Relaxed point defects in K6Mo2O9 (P-3m1)

Each is one defect in a periodic cell, named by the atoms that it adds and removes. Nearby atoms may have rearranged, and its site needn't be the most stable one. Unless it was free, the lattice is the bulk crystal's, which may come from another functional.

One interstitial O atom (K18Mo6O28), relaxed in r2SCAN with the lattice free:
52
Lattice="4.1107 -7.0378 -6.1244 -8.194 0.0732 -6.1861 4.0163 7.0216 -6.1659" pbc="T T T"
O -0.09 3.028 -14.499
O -2.703 -1.419 -14.397
O 2.524 -1.517 -14.046
K -0.14 -2.129 -13.7
K -1.983 1.169 -13.742
K 1.766 1.16 -13.695
O -0.102 0.062 -12.29
O -4.161 -2.347 -12.103
O -0.098 4.613 -12.093
O 4.289 -2.329 -11.942
O -3.683 6.807 -11.921
K -4.098 -4.858 -10.963
K 1.882 -1.076 -10.974
Mo -0.064 -4.676 -10.935
K -1.985 -1.06 -10.906
K 6.344 -1.043 -10.799
K -0.075 2.162 -10.802
Mo -4.152 2.38 -10.815
Mo 4.013 2.363 -10.804
K -1.983 5.8 -10.596
O -0.004 -2.994 -10.385
O -2.702 1.523 -10.27
O 2.563 1.498 -10.273
O 5.465 1.525 -10.245
O -4.146 4.03 -10.183
O -1.388 -5.529 -10.135
O 1.271 5.551 -8.377
O 4.028 -4.008 -8.328
O -5.583 -1.502 -8.267
O -2.68 -1.476 -8.239
O 2.585 -1.501 -8.242
O -0.113 3.017 -8.127
K 1.866 -5.778 -7.916
Mo 4.035 -2.358 -7.697
Mo -4.131 -2.34 -7.708
K -0.043 -2.139 -7.71
K -6.461 1.065 -7.712
K 1.868 1.082 -7.606
Mo -0.053 4.699 -7.577
K -1.999 1.099 -7.538
K 3.981 4.881 -7.549
O 3.566 -6.785 -6.591
O -4.406 2.351 -6.569
O -0.019 -4.591 -6.419
O 4.044 2.37 -6.409
O -0.016 -0.039 -6.222
K -1.883 -1.138 -4.817
K 1.865 -1.147 -4.769
K 0.022 2.151 -4.812
O -2.641 1.539 -4.466
O 2.586 1.442 -4.114
O -0.027 -3.006 -4.012
